Relaxed surfaces of InTe6O12Ti15Tl2 (P4/mmm)

Miller indices refer to the conventional cell with roughly a = 4.1 Å, c = 37.3 Å. A slab's termination, or an adsorbate's site, needn't be the most stable one. Unless it was free, the lattice is the bulk crystal's, which may come from another functional.

A (103) slab (3 In, 36 O, 18 Te, 45 Ti and 6 Tl atoms), relaxed in r2SCAN with the first 39 atoms held:
108
Lattice="4.0573 0 0 0 39.2769 0 0 0 27.554" pbc="T T F"
O 0 1.486 11.833
O 0 14.609 11.843
O 0 27.732 11.853
Ti 0 3.376 12.449
O 2.029 3.467 12.479
Te 0 10.109 12.51
Ti 0 16.499 12.459
O 2.029 16.591 12.489
Te 0 23.235 12.521
Ti 0 29.622 12.469
O 2.029 29.719 12.501
Te 0 36.256 12.498
Ti 2.029 38.245 13.146
Ti 2.029 12.091 13.156
Ti 2.029 25.214 13.166
Ti 0 0.855 13.761
O 2.029 0.858 13.762
Tl 2.029 7.42 13.767
Ti 0 13.98 13.772
O 2.029 13.98 13.772
Tl 2.029 20.541 13.777
Ti 0 27.106 13.783
O 2.029 27.103 13.782
In 2.029 33.619 13.772
Ti 2.029 2.747 14.378
Ti 2.029 15.87 14.388
Ti 2.029 28.993 14.398
Te 0 4.726 15.023
Te 0 17.852 15.034
Te 0 30.981 15.046
O 2.029 37.519 15.043
O 2.029 11.37 15.055
Ti 0 11.462 15.085
O 2.029 24.494 15.065
Ti 0 24.585 15.095
Ti 0 37.616 15.075
O 0 0.229 15.691
O 0 13.352 15.701
O 0 26.474 15.71
O 2.029 27.018 7.359
Ti 0 27.201 7.494
O 0 29.014 7.965
Te 0 11.904 8.303
Te 0 37.99 8.333
Te 0 24.545 8.594
Ti 0 30.761 8.659
O 2.029 30.984 8.651
Ti 2.029 26.507 9.297
Ti 2.029 0.242 9.456
O 2.029 2.228 9.544
Ti 2.029 13.376 9.468
O 2.029 15.366 9.554
Tl 2.029 9.452 9.773
In 2.029 35.686 9.83
Ti 0 28.377 9.899
Ti 0 2.109 10.005
Ti 0 15.225 10.015
Tl 2.029 22.136 9.967
O 2.029 28.361 9.951
Te 0 5.669 10.366
Te 0 18.863 10.487
Ti 2.029 30.246 10.518
Ti 2.029 3.888 10.64
Ti 2.029 17.027 10.656
Te 0 32.231 11.126
O 2.029 12.608 11.199
Ti 0 12.73 11.212
O 2.029 25.729 11.216
Ti 0 25.875 11.213
O 2.029 38.763 11.193
Ti 0 38.883 11.206
Ti 0 2.084 16.331
O 2.029 2.231 16.332
Ti 0 15.207 16.341
O 2.029 15.354 16.338
Ti 0 28.352 16.339
Te 0 8.822 16.419
O 2.029 28.475 16.352
Te 0 35.003 16.411
Ti 2.029 24.057 16.898
Ti 2.029 10.836 17.034
Ti 2.029 36.987 17.023
Te 0 22.225 17.074
Ti 0 25.857 17.538
Tl 2.029 5.775 17.552
O 2.029 12.717 17.602
Tl 2.029 18.946 17.587
Ti 0 38.855 17.644
O 2.029 38.871 17.592
Ti 0 12.699 17.654
In 2.029 31.537 17.713
O 2.029 25.719 18.001
Ti 2.029 27.711 18.087
Ti 2.029 1.446 18.25
Ti 2.029 14.572 18.256
O 2.029 10.082 18.893
Ti 0 10.324 18.892
O 2.029 36.244 18.887
Ti 0 36.467 18.879
Te 0 3.401 18.965
Te 0 16.534 18.963
Te 0 29.225 19.221
O 0 12.062 19.592
O 0 38.211 19.577
Ti 0 0.746 20.053
Ti 0 13.88 20.059
O 2.029 0.928 20.189
O 2.029 14.059 20.195

A (103) slab (5 In, 60 O, 30 Te, 75 Ti and 10 Tl atoms), relaxed in r2SCAN with the first 39 atoms held:
180
Lattice="4.0573 0 0 0 39.2769 0 0 0 35.269" pbc="T T F"
O 0 0.229 15.691
O 0 13.352 15.701
O 0 26.474 15.71
Ti 0 2.118 16.306
O 2.029 2.209 16.336
Ti 0 15.241 16.316
O 2.029 15.333 16.346
Ti 0 28.364 16.326
Te 0 8.852 16.367
Te 0 21.977 16.378
O 2.029 28.461 16.358
Te 0 34.999 16.355
Ti 2.029 10.833 17.013
Ti 2.029 23.957 17.023
Ti 2.029 36.987 17.003
Tl 2.029 6.162 17.625
Ti 0 12.723 17.629
O 2.029 12.723 17.629
Tl 2.029 19.284 17.634
Ti 0 25.849 17.64
O 2.029 25.846 17.639
In 2.029 32.362 17.629
Ti 0 38.874 17.618
O 2.029 38.877 17.619
Ti 2.029 1.49 18.235
Ti 2.029 14.613 18.245
Ti 2.029 27.736 18.255
Te 0 3.469 18.88
O 2.029 10.113 18.912
Ti 0 10.205 18.942
Te 0 16.595 18.891
O 2.029 23.237 18.923
Te 0 29.724 18.903
O 2.029 36.262 18.901
Ti 0 36.359 18.932
Ti 0 23.328 18.952
O 0 38.249 19.548
O 0 12.094 19.558
O 0 25.217 19.568
O 2.029 26.933 7.341
Ti 0 27.113 7.474
O 0 28.932 7.928
Te 0 11.924 8.316
Te 0 38.158 8.311
Te 0 24.471 8.593
Ti 0 30.677 8.61
O 2.029 30.908 8.609
Ti 2.029 26.435 9.28
Ti 2.029 0.33 9.492
Ti 2.029 13.379 9.493
O 2.029 2.311 9.591
O 2.029 15.359 9.583
Tl 2.029 9.429 9.749
In 2.029 35.781 9.83
Ti 0 28.314 9.869
O 2.029 28.295 9.927
Ti 0 2.181 10.041
Ti 0 15.242 10.032
Tl 2.029 22.092 9.985
Te 0 18.773 10.346
Te 0 5.738 10.43
Ti 2.029 30.184 10.476
Ti 2.029 3.955 10.704
Ti 2.029 17.011 10.682
Te 0 32.196 11.052
O 2.029 12.612 11.225
Ti 0 12.732 11.22
O 2.029 25.693 11.201
Ti 0 25.816 11.22
O 2.029 38.822 11.217
Ti 0 38.941 11.219
O 0 27.689 11.835
O 0 1.546 11.859
O 0 14.619 11.853
Te 0 10.067 12.435
Ti 0 29.572 12.424
Te 0 36.268 12.4
Ti 0 3.432 12.497
O 2.029 3.533 12.545
Ti 0 16.51 12.481
O 2.029 16.617 12.53
Te 0 23.176 12.522
O 2.029 29.69 12.475
Ti 2.029 12.073 13.178
Ti 2.029 25.193 13.166
Ti 2.029 38.256 13.165
In 2.029 33.301 13.533
Tl 2.029 7.386 13.684
Ti 0 0.876 13.794
O 2.029 0.885 13.76
Ti 0 13.977 13.796
O 2.029 13.982 13.762
Tl 2.029 20.564 13.821
Ti 0 27.078 13.782
O 2.029 27.082 13.769
Ti 2.029 2.773 14.425
Ti 2.029 15.876 14.42
Ti 2.029 28.972 14.381
Te 0 4.797 15.026
O 2.029 11.344 15.039
Te 0 17.899 15.002
Te 0 30.97 15.011
O 2.029 37.509 15.024
Ti 0 11.461 15.098
O 2.029 24.472 15.065
Ti 0 24.587 15.093
Ti 0 37.612 15.084
Ti 0 0.86 20.165
O 2.029 0.962 20.193
Ti 0 13.977 20.178
O 2.029 14.094 20.205
Te 0 20.655 20.242
Ti 0 27.11 20.174
O 2.029 27.214 20.233
Te 0 33.744 20.231
Te 0 7.604 20.258
Ti 2.029 22.674 20.838
Ti 2.029 9.585 20.888
Ti 2.029 35.74 20.871
Ti 0 11.481 21.488
O 2.029 11.476 21.5
Tl 2.029 17.993 21.454
Ti 0 24.57 21.466
O 2.029 24.563 21.5
Ti 0 37.63 21.473
O 2.029 37.627 21.488
Tl 2.029 5.049 21.564
In 2.029 31.396 21.696
Ti 2.029 0.238 22.094
Ti 2.029 13.365 22.104
Ti 2.029 26.469 22.092
Te 0 2.239 22.73
O 2.029 21.916 22.721
O 2.029 8.866 22.797
Ti 0 8.981 22.843
Te 0 15.381 22.751
Ti 0 22.023 22.769
O 2.029 35.012 22.771
Ti 0 35.129 22.821
Te 0 28.458 22.852
O 0 10.863 23.435
O 0 23.908 23.405
O 0 37.01 23.417
Ti 0 12.735 24.049
Ti 0 25.791 24.039
O 2.029 25.91 24.04
Ti 0 38.881 24.038
O 2.029 12.86 24.069
O 2.029 39.002 24.061
Te 0 6.354 24.234
Te 0 32.499 24.181
Ti 2.029 21.513 24.566
Ti 2.029 8.364 24.797
Ti 2.029 34.506 24.766
Te 0 19.75 24.899
Tl 2.029 3.271 25.235
Ti 0 23.277 25.225
O 2.029 10.256 25.343
Tl 2.029 16.466 25.287
O 2.029 36.393 25.323
Ti 0 10.238 25.403
In 2.029 28.963 25.423
Ti 0 36.373 25.381
O 2.029 23.158 25.675
Ti 2.029 25.136 25.769
Ti 2.029 12.117 25.989
Ti 2.029 38.25 25.981
O 2.029 33.772 26.629
Ti 0 34.003 26.628
Te 0 0.925 26.684
O 2.029 7.646 26.671
Ti 0 7.877 26.664
Te 0 14.081 26.676
Te 0 26.595 26.943
O 0 9.623 27.346
O 0 35.744 27.319
Ti 0 11.442 27.796
Ti 0 37.56 27.784
O 2.029 11.622 27.929
O 2.029 37.737 27.918

A (102) slab (3 In, 36 O, 18 Te, 45 Ti and 6 Tl atoms), relaxed in r2SCAN with the first 44 atoms held:
108
Lattice="4.0573 0 0 0 38.2147 0 0 0 27.2335" pbc="T T F"
O 2.029 27.113 11.315
Ti 0 27.207 11.335
Ti 2.029 18.465 11.511
Te 0 37.695 11.538
Tl 2.029 9.995 11.747
O 0 29.149 11.757
Ti 2.029 1.524 11.982
Te 0 20.502 11.954
Ti 0 31.091 12.179
O 2.029 31.191 12.201
Ti 0 3.463 12.404
O 2.029 3.466 12.404
Ti 0 14.15 12.65
O 2.029 14.055 12.629
Ti 2.029 5.408 12.826
Te 0 24.742 12.875
O 0 16.092 13.072
In 2.029 35.199 13.072
Te 0 7.442 13.268
Ti 2.029 26.776 13.317
Ti 0 18.034 13.494
O 2.029 18.129 13.514
Ti 0 28.721 13.74
O 2.029 28.718 13.739
O 2.029 0.993 13.943
Ti 0 1.093 13.964
Te 0 11.682 14.19
Ti 2.029 30.66 14.161
O 0 3.035 14.387
Tl 2.029 22.189 14.397
Ti 2.029 13.719 14.632
Te 0 32.704 14.606
Ti 0 4.977 14.809
O 2.029 5.071 14.829
Ti 0 15.661 15.054
O 2.029 15.661 15.054
Ti 0 26.345 15.3
O 2.029 26.252 15.279
Ti 2.029 17.603 15.476
Te 0 36.833 15.503
Tl 2.029 9.134 15.712
O 0 28.287 15.722
Ti 2.029 0.662 15.947
Te 0 19.64 15.919
Te 0 0.832 7.192
O 2.029 27.982 7.354
Ti 0 28.182 7.471
O 0 30.03 7.763
O 2.029 4.432 8.064
Tl 2.029 10.764 8.064
Ti 2.029 2.441 8.184
O 2.029 32.057 8.244
Ti 0 31.838 8.278
Ti 0 4.337 8.537
Te 0 8.037 8.66
O 2.029 14.925 8.659
Ti 0 15.158 8.785
Te 0 25.647 8.832
In 2.029 36.9 8.934
Ti 2.029 6.192 9.004
O 0 17.004 9.069
Ti 2.029 27.669 9.336
Ti 0 18.799 9.621
O 2.029 19.043 9.59
Ti 0 29.587 9.753
O 2.029 29.579 9.801
O 2.029 1.849 9.985
Ti 0 1.98 9.984
Te 0 12.559 10.121
Ti 2.029 31.512 10.175
O 0 3.918 10.413
Tl 2.029 23.436 10.464
Ti 2.029 14.631 10.646
Te 0 33.547 10.578
Ti 0 5.86 10.842
O 2.029 5.965 10.88
Ti 0 16.542 11.065
O 2.029 16.533 11.117
Ti 0 30.221 16.158
O 2.029 30.343 16.157
O 2.029 2.599 16.335
Ti 0 2.587 16.383
O 2.029 13.146 16.578
Ti 0 13.302 16.607
Ti 2.029 4.518 16.802
O 0 15.242 17.053
Ti 2.029 26.017 17.151
In 2.029 33.532 17.205
Te 0 6.533 17.277
Ti 0 17.186 17.477
O 2.029 17.292 17.468
Te 0 24.266 17.591
Ti 0 27.854 17.603
Ti 0 0.342 17.84
O 2.029 0.107 17.869
Ti 2.029 29.763 17.962
O 2.029 27.778 18.074
O 0 2.145 18.368
Ti 2.029 13.029 18.469
Tl 2.029 20.664 18.562
Ti 0 4.005 18.66
O 2.029 4.188 18.777
Ti 0 14.793 18.927
Te 0 31.395 18.927
Te 0 11.491 19.2
Ti 2.029 16.754 19.282
O 2.029 14.785 19.371
Te 0 18.403 20.227

A (102) slab (3 In, 36 O, 18 Te, 45 Ti and 6 Tl atoms), relaxed in r2SCAN with the first 48 atoms held:
108
Lattice="4.0573 0 0 0 38.2147 0 0 0 28.5477" pbc="T T F"
Te 0 8.304 11.708
Ti 2.029 27.638 11.757
Ti 0 18.896 11.933
O 2.029 18.99 11.954
Ti 0 29.583 12.179
O 2.029 29.579 12.179
O 2.029 1.855 12.382
Ti 0 1.954 12.404
Te 0 12.544 12.629
Ti 2.029 31.522 12.601
O 0 3.897 12.826
Tl 2.029 23.051 12.836
Te 0 33.565 13.045
Ti 2.029 14.581 13.071
Ti 0 5.839 13.248
O 2.029 5.932 13.268
Ti 0 16.523 13.494
O 2.029 16.523 13.494
O 2.029 27.113 13.719
Ti 0 27.207 13.739
Ti 2.029 18.465 13.916
Te 0 37.695 13.942
Tl 2.029 9.995 14.151
O 0 29.149 14.161
Ti 2.029 1.524 14.386
Te 0 20.502 14.358
Ti 0 31.091 14.583
O 2.029 31.191 14.605
Ti 0 3.463 14.808
O 2.029 3.466 14.808
O 2.029 14.055 15.033
Ti 0 14.15 15.054
Ti 2.029 5.408 15.23
Te 0 24.742 15.279
O 0 16.092 15.476
In 2.029 35.199 15.476
Te 0 7.442 15.672
Ti 2.029 26.776 15.722
Ti 0 18.034 15.898
O 2.029 18.129 15.918
Ti 0 28.721 16.144
O 2.029 28.718 16.143
O 2.029 0.993 16.347
Ti 0 1.093 16.369
Te 0 11.682 16.594
Ti 2.029 30.66 16.566
O 0 3.035 16.791
Tl 2.029 22.189 16.801
Te 0 27.059 6.909
O 2.029 30.59 7.858
Ti 2.029 28.597 7.96
Te 0 13.877 8.28
Ti 0 30.472 8.327
Tl 2.029 24.728 8.58
Te 0 34.208 8.565
Ti 2.029 32.354 8.798
O 2.029 17.456 9.154
Ti 2.029 15.473 9.27
Te 0 0.984 9.527
Ti 0 17.388 9.622
Te 0 20.939 9.595
O 2.029 27.98 9.755
Ti 0 28.105 9.753
Tl 2.029 11.59 10.034
Ti 2.029 19.214 10.079
O 0 30.046 10.196
In 2.029 36.366 10.375
O 2.029 4.5 10.504
Ti 2.029 2.478 10.596
Ti 0 31.999 10.635
O 2.029 32.068 10.663
Ti 0 4.339 10.955
O 2.029 14.901 11.074
Ti 0 15.017 11.076
Te 0 25.57 11.232
Ti 2.029 6.317 11.438
O 0 16.956 11.499
Ti 2.029 13.735 17.051
Te 0 32.691 17.104
Ti 0 4.957 17.228
O 2.029 5.091 17.217
O 2.029 15.667 17.43
Ti 0 15.652 17.478
O 2.029 26.202 17.646
Ti 0 26.476 17.622
Ti 2.029 17.584 17.894
Tl 2.029 8.774 18.037
Te 0 36.83 18.025
O 0 28.267 18.155
Ti 2.029 0.698 18.396
Te 0 19.605 18.368
Ti 0 30.117 18.438
O 2.029 30.346 18.56
Ti 0 2.606 18.808
O 2.029 2.62 18.754
Ti 0 13.413 18.935
O 2.029 13.167 18.969
In 2.029 34.441 19.085
Ti 2.029 4.535 19.206
O 0 15.213 19.468
Te 0 6.557 19.705
Ti 0 17.073 19.751
O 2.029 17.262 19.873
O 2.029 0.139 20.329
Ti 0 0.394 20.313
O 0 2.191 20.811
Ti 0 4.051 21.074
O 2.029 4.235 21.191

A (102) slab (5 In, 60 O, 30 Te, 75 Ti and 10 Tl atoms), relaxed in r2SCAN with the first 48 atoms held:
180
Lattice="4.0573 0 0 0 38.2147 0 0 0 36.4771" pbc="T T F"
Te 0 7.442 15.672
Ti 2.029 26.776 15.722
Ti 0 18.034 15.898
O 2.029 18.129 15.918
Ti 0 28.721 16.144
O 2.029 28.718 16.143
O 2.029 0.993 16.347
Ti 0 1.093 16.369
Te 0 11.682 16.594
Ti 2.029 30.66 16.566
O 0 3.035 16.791
Tl 2.029 22.189 16.801
Ti 2.029 13.719 17.036
Te 0 32.704 17.01
Ti 0 4.977 17.213
O 2.029 5.071 17.233
Ti 0 15.661 17.458
O 2.029 15.661 17.458
Ti 0 26.345 17.704
O 2.029 26.252 17.684
Ti 2.029 17.603 17.88
Te 0 36.833 17.907
Tl 2.029 9.134 18.116
O 0 28.287 18.126
Te 0 19.64 18.323
Ti 2.029 0.662 18.351
Ti 0 30.23 18.548
O 2.029 30.329 18.57
Ti 0 2.601 18.772
O 2.029 2.605 18.773
O 2.029 13.194 18.998
Ti 0 13.288 19.019
Ti 2.029 4.546 19.195
Te 0 23.88 19.244
O 0 15.231 19.441
In 2.029 34.338 19.441
Te 0 6.581 19.637
Ti 2.029 25.915 19.686
Ti 0 17.173 19.863
O 2.029 17.267 19.883
Ti 0 27.86 20.109
O 2.029 27.856 20.108
O 2.029 0.132 20.312
Ti 0 0.231 20.333
Ti 2.029 29.799 20.53
Te 0 10.821 20.558
O 0 2.174 20.755
Tl 2.029 21.328 20.765
Te 0 27.093 6.936
O 2.029 30.607 7.9
Ti 2.029 28.618 7.995
Te 0 13.936 8.27
Ti 0 30.492 8.367
Tl 2.029 24.743 8.606
Te 0 34.184 8.593
Ti 2.029 32.361 8.849
O 2.029 17.484 9.19
Ti 2.029 15.502 9.297
Te 0 0.82 9.614
Ti 0 17.405 9.651
Te 0 20.977 9.662
O 2.029 27.996 9.787
Ti 0 28.117 9.775
Tl 2.029 11.607 9.929
Ti 2.029 19.239 10.121
O 0 30.059 10.234
O 2.029 4.39 10.508
In 2.029 36.386 10.507
Ti 2.029 2.404 10.611
Ti 0 32.015 10.674
O 2.029 32.08 10.714
Te 0 7.864 10.93
Ti 0 4.324 10.968
O 2.029 14.906 11.096
Ti 0 15.025 11.079
Te 0 25.574 11.226
Ti 2.029 6.15 11.428
O 0 16.966 11.523
Ti 2.029 27.641 11.783
Ti 0 18.912 11.959
O 2.029 19.018 11.998
Ti 0 29.591 12.22
O 2.029 29.598 12.187
Ti 0 1.935 12.403
O 2.029 1.853 12.417
Te 0 12.487 12.552
Ti 2.029 31.557 12.662
O 0 3.892 12.837
Tl 2.029 23.001 12.754
Ti 2.029 14.564 13.093
Te 0 33.612 13.057
Ti 0 5.841 13.272
O 2.029 5.954 13.308
Ti 0 16.518 13.519
O 2.029 16.521 13.485
O 2.029 27.091 13.705
Ti 0 27.211 13.75
Ti 2.029 18.472 13.95
Te 0 37.686 13.899
Tl 2.029 10.002 14.15
O 0 29.155 14.169
Te 0 20.552 14.326
Ti 2.029 1.492 14.409
Ti 0 31.109 14.597
O 2.029 31.202 14.622
Ti 0 3.461 14.83
O 2.029 3.462 14.8
O 2.029 14.022 15.019
Ti 0 14.148 15.064
Te 0 24.73 15.245
Ti 2.029 5.408 15.264
In 2.029 35.269 15.261
O 0 16.089 15.475
Ti 2.029 12.854 21.008
Te 0 31.835 20.992
Ti 0 4.113 21.178
O 2.029 4.217 21.198
Ti 0 14.797 21.417
O 2.029 14.794 21.433
O 2.029 25.375 21.652
Ti 0 25.488 21.682
Ti 2.029 16.731 21.848
Te 0 35.979 21.9
Tl 2.029 8.4 22.13
O 0 27.414 22.1
Te 0 18.785 22.29
Ti 2.029 38.028 22.328
Ti 0 29.334 22.514
O 2.029 29.469 22.55
Ti 0 1.749 22.733
O 2.029 1.75 22.75
O 2.029 12.315 22.974
Ti 0 12.437 23.007
Ti 2.029 3.687 23.164
In 2.029 33.542 23.168
Te 0 22.999 23.305
O 0 14.365 23.416
Te 0 5.741 23.592
Ti 2.029 25.048 23.685
Ti 0 16.287 23.846
O 2.029 16.414 23.856
Ti 0 26.974 24.122
O 2.029 26.983 24.056
O 2.029 37.487 24.298
Ti 0 37.626 24.32
Ti 2.029 28.887 24.527
Te 0 9.955 24.645
O 0 1.331 24.735
Tl 2.029 20.085 24.673
Ti 2.029 12.008 25.013
Te 0 30.937 25.026
Ti 0 3.252 25.16
O 2.029 3.375 25.172
Ti 0 13.93 25.436
O 2.029 13.944 25.375
O 2.029 24.504 25.618
Ti 0 24.729 25.585
Ti 2.029 15.858 25.841
Te 0 35.126 25.944
Tl 2.029 7.032 25.976
O 0 26.531 26.115
Te 0 17.874 26.341
Ti 2.029 37.198 26.338
Ti 0 28.378 26.389
O 2.029 28.599 26.512
O 2.029 0.911 26.695
Ti 0 0.893 26.759
O 2.029 11.471 26.947
Ti 0 11.701 26.918
In 2.029 32.712 26.925
Ti 2.029 2.826 27.159
O 0 13.504 27.429
Te 0 4.841 27.658
Ti 0 15.358 27.704
O 2.029 15.547 27.821
Ti 0 36.89 28.243
O 2.029 36.639 28.264
O 0 0.472 28.756
Ti 0 2.33 29.022
O 2.029 2.517 29.139

A (101) slab (3 In, 36 O, 18 Te, 45 Ti and 6 Tl atoms), relaxed in r2SCAN with the first 39 atoms held:
108
Lattice="4.0573 0 0 0 37.563 0 0 0 26.7859" pbc="T T F"
Te 0 9.324 11.369
O 2.029 28.241 11.384
Ti 0 28.336 11.394
O 0 30.312 11.608
Te 0 13.638 11.837
Ti 0 32.288 11.823
O 2.029 32.389 11.834
Ti 2.029 15.71 12.063
Ti 0 17.686 12.277
O 2.029 17.686 12.277
In 2.029 36.467 12.277
Ti 2.029 19.662 12.492
O 2.029 2.982 12.72
Ti 0 3.084 12.731
Te 0 21.734 12.717
O 0 5.06 12.946
Ti 0 7.036 13.161
O 2.029 7.131 13.171
Te 0 26.048 13.186
Ti 2.029 28.117 13.411
Tl 2.029 11.264 13.62
Ti 0 30.096 13.626
O 2.029 30.093 13.625
Ti 2.029 32.069 13.84
O 2.029 15.395 14.069
Ti 0 15.491 14.079
Te 0 34.148 14.066
O 0 17.467 14.294
Te 0 0.786 14.522
Ti 0 19.443 14.509
O 2.029 19.539 14.519
Ti 2.029 2.865 14.748
Ti 0 4.838 14.962
O 2.029 4.841 14.963
Tl 2.029 23.67 14.968
Ti 2.029 6.816 15.177
Te 0 8.886 15.402
O 2.029 27.803 15.417
Ti 0 27.898 15.427
Te 0 14.531 7.36
O 2.029 28.64 7.361
Ti 0 28.828 7.458
O 0 30.708 7.524
Ti 0 32.549 7.823
O 2.029 32.802 7.783
O 2.029 18.183 7.866
Te 0 21.778 8.098
Ti 2.029 16.215 8.187
Ti 0 18.138 8.346
Ti 2.029 20.031 8.616
In 2.029 36.866 8.626
O 2.029 3.455 8.673
Ti 0 3.694 8.768
O 0 5.557 8.873
Te 0 26.499 9.113
Ti 0 7.404 9.228
O 2.029 7.627 9.166
Tl 2.029 12.446 9.343
Ti 2.029 28.555 9.365
Ti 0 30.518 9.559
O 2.029 30.509 9.61
Ti 2.029 32.46 9.765
Te 0 34.569 9.909
O 2.029 15.82 10.042
Ti 0 15.94 10.029
O 0 17.915 10.252
Tl 2.029 23.915 10.329
Te 0 1.269 10.37
Ti 0 19.896 10.478
O 2.029 19.998 10.504
Ti 2.029 3.359 10.682
Ti 0 5.302 10.901
O 2.029 5.296 10.954
Ti 2.029 7.255 11.136
O 0 29.882 15.653
Ti 0 31.872 15.854
O 2.029 31.958 15.852
Te 0 13.208 15.959
Ti 2.029 15.289 16.12
Ti 0 17.251 16.342
O 2.029 17.252 16.291
Ti 2.029 19.194 16.553
O 2.029 2.534 16.735
Ti 0 2.608 16.754
Te 0 21.307 16.852
O 0 4.598 16.984
Ti 0 6.576 17.21
O 2.029 6.698 17.199
Ti 2.029 27.786 17.302
In 2.029 35.885 17.417
Ti 0 29.681 17.559
Ti 2.029 31.611 17.705
Tl 2.029 10.065 17.9
Te 0 25.996 17.857
Ti 0 15.164 18.041
O 2.029 29.641 18.038
O 2.029 14.951 18.101
O 0 17.017 18.374
Ti 0 18.878 18.462
Te 0 33.271 18.548
Ti 2.029 2.463 18.62
O 2.029 19.122 18.561
Tl 2.029 23.343 18.701
Ti 0 4.377 18.886
Te 0 0.666 19.072
Ti 2.029 6.29 19.051
O 2.029 4.319 19.368
Te 0 7.958 19.894

A (101) slab (5 In, 60 O, 30 Te, 75 Ti and 10 Tl atoms), relaxed in r2SCAN with the first 39 atoms held:
180
Lattice="4.0573 0 0 0 37.563 0 0 0 34.8529" pbc="T T F"
Te 0 8.886 15.402
O 2.029 27.803 15.417
Ti 0 27.898 15.427
O 0 29.874 15.642
Te 0 13.2 15.871
Ti 0 31.85 15.857
O 2.029 31.951 15.868
Ti 2.029 15.272 16.096
Ti 0 17.248 16.311
O 2.029 17.248 16.311
In 2.029 36.029 16.311
Ti 2.029 19.224 16.525
O 2.029 2.544 16.754
Ti 0 2.646 16.765
Te 0 21.296 16.751
O 0 4.622 16.98
Ti 0 6.597 17.194
O 2.029 6.692 17.205
Te 0 25.609 17.219
Ti 2.029 27.679 17.444
Tl 2.029 10.826 17.654
Ti 0 29.658 17.659
O 2.029 29.654 17.659
Ti 2.029 31.631 17.873
O 2.029 14.957 18.102
Ti 0 15.053 18.113
Te 0 33.71 18.099
O 0 17.029 18.328
Ti 0 19.004 18.542
Te 0 0.348 18.556
O 2.029 19.101 18.553
Ti 2.029 2.427 18.782
Ti 0 4.399 18.996
O 2.029 4.403 18.996
Tl 2.029 23.231 19.001
Ti 2.029 6.378 19.211
Te 0 8.448 19.436
O 2.029 27.365 19.451
Ti 0 27.46 19.461
O 2.029 28.645 7.345
Ti 0 28.84 7.438
Te 0 14.399 7.453
O 0 30.717 7.508
Te 0 21.331 7.717
Ti 0 32.558 7.825
O 2.029 32.806 7.78
O 2.029 18.06 7.923
Ti 2.029 16.116 8.231
Ti 0 18.099 8.364
Ti 2.029 19.904 8.622
O 2.029 3.409 8.671
In 2.029 36.847 8.693
Ti 0 3.641 8.768
O 0 5.507 8.84
O 2.029 7.574 9.111
Te 0 26.492 9.067
Ti 0 7.356 9.164
Ti 2.029 28.547 9.346
Tl 2.029 12.298 9.393
Ti 0 30.513 9.538
O 2.029 30.501 9.602
Ti 2.029 32.455 9.753
Te 0 34.557 9.926
O 2.029 15.789 10.093
Ti 0 15.884 10.068
O 0 17.871 10.273
Te 0 1.25 10.403
Ti 0 19.862 10.5
O 2.029 19.987 10.51
Ti 2.029 3.343 10.674
Ti 0 5.288 10.869
O 2.029 5.286 10.936
Tl 2.029 24.392 10.852
Ti 2.029 7.25 11.093
Te 0 9.332 11.229
O 2.029 28.219 11.378
Ti 0 28.335 11.376
O 0 30.293 11.597
Te 0 13.582 11.83
Ti 0 32.245 11.806
O 2.029 32.385 11.813
Ti 2.029 15.69 12.106
Ti 0 17.685 12.302
O 2.029 17.68 12.277
Ti 2.029 19.678 12.523
In 2.029 36.441 12.525
Te 0 21.769 12.643
O 2.029 2.982 12.702
Ti 0 3.122 12.726
O 0 5.073 12.931
Ti 0 7.03 13.134
O 2.029 7.153 13.153
Te 0 26.029 13.18
Ti 2.029 28.112 13.406
Tl 2.029 11.091 13.544
Ti 0 30.088 13.631
O 2.029 30.085 13.614
Ti 2.029 32.056 13.83
Te 0 34.137 14.039
O 2.029 15.377 14.071
Ti 0 15.488 14.101
O 0 17.471 14.294
Te 0 0.797 14.504
Ti 0 19.449 14.511
O 2.029 19.562 14.522
Ti 2.029 2.877 14.742
Tl 2.029 23.628 14.933
Ti 0 4.843 14.967
O 2.029 4.849 14.95
Ti 2.029 6.822 15.167
O 0 29.44 19.673
Te 0 12.774 19.938
Ti 0 31.424 19.885
O 2.029 31.526 19.897
Ti 2.029 14.841 20.15
Ti 0 16.822 20.344
O 2.029 16.815 20.362
Ti 2.029 18.785 20.565
In 2.029 35.548 20.556
O 2.029 2.087 20.771
Ti 0 2.184 20.784
Te 0 20.874 20.797
O 0 4.172 21.004
Ti 0 6.154 21.21
O 2.029 6.27 21.246
Te 0 25.148 21.313
Ti 2.029 27.239 21.452
Ti 0 29.227 21.664
O 2.029 29.226 21.698
Tl 2.029 10.584 21.805
Ti 2.029 31.231 21.872
O 2.029 14.531 22.17
Ti 0 14.652 22.191
Te 0 33.296 22.163
O 0 16.61 22.386
Ti 0 18.558 22.582
O 2.029 18.707 22.609
Te 0 37.418 22.582
Ti 2.029 1.938 22.757
Tl 2.029 22.694 22.895
Ti 0 3.938 22.986
O 2.029 3.935 23.02
Ti 2.029 5.924 23.213
Te 0 8.027 23.536
O 2.029 26.933 23.461
Ti 0 27.037 23.496
O 0 29.02 23.698
Ti 0 31.008 23.909
O 2.029 31.095 23.889
Te 0 12.356 24.101
Ti 2.029 14.445 24.231
O 2.029 16.412 24.382
Ti 0 16.411 24.451
Ti 2.029 18.358 24.638
O 2.029 1.623 24.751
Ti 0 1.694 24.785
Te 0 20.47 24.926
O 0 3.685 25.011
O 2.029 5.782 25.235
Ti 0 5.664 25.254
Ti 2.029 26.939 25.35
In 2.029 34.999 25.414
Ti 0 28.822 25.609
Ti 2.029 30.752 25.743
Tl 2.029 9.15 25.986
Te 0 25.193 25.958
O 2.029 28.788 26.081
O 2.029 14.126 26.212
Ti 0 14.34 26.156
O 0 16.192 26.482
Ti 0 18.054 26.547
Ti 2.029 1.547 26.636
O 2.029 18.296 26.643
Te 0 32.402 26.588
Tl 2.029 22.523 26.723
Ti 0 3.458 26.915
Ti 2.029 5.359 27.083
Te 0 37.314 27.083
O 2.029 3.393 27.392
Te 0 6.976 27.976
